Relaxed structures from a DFT study of an O vacancy near the interface of Al2O3 on cation-terminated In0.5Ga0.5As(001)

They can include metastable forms and reference structures, such as a clean host or a free molecule. Learned potentials proposed many of the starting structures, and made any amorphous part.

A reaction's end (Al58As48Ga28H3In28O97, charge +1), relaxed in HSE06:
262
Lattice="11.849 0 0 0 11.7451 0 0.4268 0.5867 31.418" pbc="T T T"
In 0.5 0.073 0.114
Ga 9.078 3.101 0.08
In 6.522 5.617 0.051
O 7.897 10.598 0.121
Ga 2.676 3.291 0.242
In 11.431 6.598 0.312
In 6.155 0.049 0.45
Ga 8.98 9.265 0.846
Ga 2.936 9.165 0.875
As 4.394 4.728 1.528
As 7.648 1.804 1.668
As 10.257 4.687 1.655
As 1.693 1.674 1.842
As 7.539 7.466 1.759
As 1.553 7.478 1.851
As 10.557 10.767 1.899
As 4.454 10.633 2.017
In 0.06 3.227 3.135
In 5.941 3.274 3.096
Ga 9.037 0.376 3.238
Ga 3.119 6.09 3.203
Ga 8.903 6.077 3.251
In 6.023 8.973 3.306
In 0.097 9.123 3.346
Ga 3.033 0.358 3.406
As 1.695 4.651 4.645
As 7.648 10.559 4.643
As 4.478 1.818 4.733
As 10.328 1.855 4.727
As 7.53 4.649 4.704
As 4.353 7.607 4.743
As 10.31 7.584 4.69
As 1.697 10.571 4.805
In 6.055 0.276 6.148
In 0.112 6.149 6.131
In 11.909 0.338 6.181
Ga 3.054 3.244 6.174
Ga 8.941 3.258 6.194
In 5.997 6.165 6.186
Ga 3.043 9.107 6.24
Ga 8.975 9.098 6.151
As 1.677 1.792 7.649
As 10.338 4.723 7.634
As 7.591 7.663 7.64
As 4.431 10.598 7.646
As 10.322 10.583 7.627
As 7.602 1.771 7.654
As 4.402 4.708 7.655
As 1.655 7.632 7.654
Ga 3.047 0.32 9.104
Ga 8.972 0.307 9.107
In 6.017 3.26 9.116
In 11.92 3.254 9.118
Ga 3.042 6.181 9.101
Ga 8.985 6.205 9.097
In 6.003 9.134 9.124
In 11.901 9.116 9.103
As 4.421 1.795 10.574
As 10.335 1.773 10.59
As 1.648 4.763 10.573
As 7.614 4.756 10.579
As 4.41 7.637 10.572
As 10.326 7.659 10.607
As 1.646 10.597 10.557
As 7.596 10.608 10.585
Ga 3.044 3.299 11.977
Ga 8.991 3.289 12.035
Ga 2.992 9.093 11.982
Ga 8.927 9.122 12.048
In 11.907 0.289 12.072
In 6.049 0.376 12.056
In 11.947 6.226 12.098
In 6.061 6.254 12.074
As 1.68 1.842 13.428
As 4.401 10.555 13.366
As 7.628 1.872 13.539
As 4.402 4.78 13.456
As 10.272 10.561 13.535
As 10.352 4.742 13.55
As 1.65 7.731 13.599
As 7.607 7.723 13.622
Ga 3.035 0.276 14.736
In 5.98 3.361 14.946
Ga 8.968 0.347 14.981
In 11.972 3.259 14.978
Ga 3.107 6.25 14.966
In 5.908 9.228 15.002
Ga 8.999 6.193 15.052
In 11.754 9.073 15.096
As 4.474 1.627 16.209
As 1.545 10.784 16.256
As 10.43 1.725 16.443
As 1.822 4.694 16.398
As 7.544 4.794 16.49
As 7.42 10.827 16.471
As 4.482 7.65 16.55
As 10.298 7.567 16.731
Ga 2.722 9.067 17.474
Ga 3.098 2.963 17.633
Ga 9.016 3.244 17.733
Ga 8.397 9.003 17.778
In 6.742 6.903 17.903
In 0.394 0.611 18.047
In 0.386 6.093 18.032
In 6.117 0.865 18.125
O 1.446 7.888 18.212
O 7.986 1.944 18.669
O 1.673 2.203 18.651
H 9.873 4.083 18.753
O 4.468 3.268 18.891
O 2.601 9.984 19.149
H 5.408 9.26 19.262
O 8.501 10.175 19.351
O 4.331 0.637 19.52
O 3.536 5.853 19.6
Al 4.879 4.797 19.701
Al 1.154 8.702 19.726
O 0.735 4.769 19.757
O 6.214 6.013 19.774
O 11.358 9.402 19.899
O 5.491 9.94 19.943
O 11.509 11.866 19.941
Al 1.255 3.111 20.092
Al 10.111 10.704 20.146
Al 3.797 10.818 20.131
Al 8.235 1.735 20.406
Al 4.574 2.183 20.534
O 11.913 7.194 20.565
O 6.514 1.505 20.715
Al 7.239 9.926 20.651
O 11.551 2.593 20.813
Al 3.195 6.757 20.985
O 2.376 8.283 20.984
O 9.399 0.547 21.093
O 2.768 3.088 21.113
O 5.403 3.791 21.078
Al 0.476 5.671 21.229
O 8.655 3.258 21.331
Al 6.274 6.762 21.39
O 7.245 8.274 21.357
Al 10.964 8.456 21.439
Al 11.456 0.916 21.625
O 9.519 9.694 21.571
O 3.119 10.675 21.812
Al 10.385 3.379 21.915
Al 6.949 3.767 21.943
O 2.12 5.706 22.028
O 4.619 6.908 22.012
O 7.211 11.103 21.962
O 4.43 1.153 22.102
O 10.992 5.011 22.219
O 1.296 1.019 22.333
Al 6.149 0.797 22.414
O 7.028 5.498 22.396
O 9.907 7.432 22.508
O 0.375 9.086 22.545
Al 2.192 9.242 22.491
Al 2.869 4.113 22.558
Al 8.504 8.52 22.685
Al 2.932 0.463 22.763
Al 9.062 11.28 22.778
O 10.944 11.429 22.933
O 6.726 2.486 23.101
O 10.978 2.312 23.205
Al 10.292 6.066 23.543
O 1.489 3.759 23.649
O 4.194 4.702 23.551
Al 3.832 6.545 23.749
O 2.934 8.099 23.657
Al 1.027 2.039 23.801
O 8.87 0.989 23.853
O 8.7 9.875 23.855
Al 11.863 10.253 23.855
O 7.612 7.655 23.975
Al 7.279 5.963 24.11
O 1.823 10.312 24.119
O 2.803 1.36 24.302
O 8.974 5.163 24.261
O 6.219 12.109 24.276
Al 7.383 1.66 24.475
O 11.765 6.384 24.479
O 5.285 6.713 24.746
Al 1.151 5.125 24.789
Al 10.273 1.619 24.888
Al 2.437 8.961 25.126
O 12.062 1.356 25.188
Al 4.996 4.687 25.215
O 6.779 4.677 25.194
O 2.689 5.841 25.202
Al 8.198 8.894 25.234
O 11.079 9.558 25.268
O 6.371 9.505 25.429
O 9.523 7.547 25.609
Al 8.549 4.081 25.711
O 10.266 3.319 25.777
Al 11.429 7.78 25.773
Al 6.079 11.203 25.806
Al 3.694 1.478 25.853
O 7.898 2.426 25.911
O 4.584 3.057 25.925
Al 5.423 8.104 25.907
O 1.288 8.275 26.239
O 3.762 8.694 26.234
O 1.034 4.289 26.337
O 9.747 12.199 26.26
O 4.576 11.811 26.448
Al 10.304 10.482 26.731
Al 0.734 1.016 26.817
O 8.619 9.666 26.784
O 4.527 5.357 26.912
Al 2.636 5.063 27.036
O 2.386 1.472 27.08
Al 11.416 3.635 27.115
O 11.17 6.531 27.09
Al 9.407 6.611 27.1
O 6.593 7.424 27.089
O 12.101 11.155 27.096
O 8.701 5.02 27.236
O 6.943 12.021 27.168
Al 8.455 1.25 27.347
Al 2.634 8.058 27.626
Al 4.854 3.654 27.714
O 11.545 2.023 27.857
O 1.943 6.414 27.985
Al 7.652 8.792 28.104
O 3.109 3.771 28.201
Al 5.597 6.317 28.156
O 10.865 9.396 28.216
Al 5.449 12.102 28.339
O 4.915 2.069 28.409
O 8.618 2.653 28.448
O 4.184 7.532 28.447
O 6.231 4.61 28.483
Al 12.139 6.163 28.488
O 8.886 7.422 28.511
O 6.093 9.661 28.479
Al 0.406 10.356 28.63
Al 3.085 1.919 28.728
Al 7.961 4.212 28.723
O 11.754 4.452 28.702
O 2.003 9.494 28.697
O 9.271 12.056 28.817
O 3.742 11.868 29.092
Al 10.674 1.284 29.256
Al 10.028 8.443 29.485
Al 5.215 8.536 29.465
O 8.488 9.49 29.545
O 11.477 7.158 29.71
O 6.213 7.093 29.762
Al 3.065 10.458 29.765
Al 8.102 11.151 29.784
O 11.805 11.688 29.754
O 6.545 12.02 29.815
O 1.717 2.074 29.887
Al 0.643 3.482 30.03
O 8.306 4.723 30.432
O 10.88 2.621 30.536
O 4.203 9.366 30.602
H 4.135 3.218 30.68
O 1.5 4.6 31.054
O 10.477 8.786 31.2
O 2.19 10.783 31.247
